La2PtNi (Pmc21)

La2PtNi was built from La2PtPd (Pmc21; itself a constructed crystal) by replacing Pd by Ni.

Method
We optimised the atoms and lattice with plane-wave r2SCAN in VASP, keeping the symmetry. For comparison we relaxed it with PBEsol (VASP) and the machine-learned potential PET-OMat-S.

Computing times, on virtual CPUs of a shared Intel Xeon server
Method | k-points | One run
r2SCAN (VASP) | 9×7×5 | 3.5 min on 16 CPUs
PBEsol (VASP) | 9×7×5 | 2.8 min on 6 CPUs
PET-OMat-S | n/a | under 1 s on 1 CPU
One run is the wall time to compute the 8-atom cell from scratch, at fixed geometry with those k-points, plus any analysis of its bands, orbitals and charges, which differs between methods.

The properties listed below are for a state with no moment on Ni. The density of states is a broadened average over interpolated bands, and can be 20% or more from the value at the Fermi level itself.

Properties
Formation energy (eV/atom): r2SCAN gives −0.784, PBEsol gives −0.699, PET-OMat-S gives −0.742
Volume per atom (Å³): r2SCAN gives 24.07, PBEsol gives 23.10, PET-OMat-S gives 24.27
Bulk modulus (GPa): PET-OMat-S gives 68
Density of states at E_F (states/eV per atom): r2SCAN gives 0.68, PBEsol gives 0.72

It has no band gap in r2SCAN. r2SCAN in the program GPAW has no result, as it didn't converge within the allowed steps. PBEsol in the program GPAW has no result, as it didn't converge within the allowed steps.

Stability
At 0 K, PET-OMat-S finds no imaginary vibration in a supercell of 64 atoms.

Structure
data_La2PtNi
_symmetry_space_group_name_H-M 'Pmc21'
_symmetry_Int_Tables_number 26
_cell_length_a 4.501
_cell_length_b 5.716
_cell_length_c 7.484
_cell_angle_alpha 90
_cell_angle_beta 90
_cell_angle_gamma 90
loop_
_atom_site_label
_atom_site_fract_x
_atom_site_fract_y
_atom_site_fract_z
Ni1 0 0.605 0.1447
La1 0 0.1158 0.0099
La2 0.5 0.3889 0.3749
Pt1 0.5 0.1116 0.7316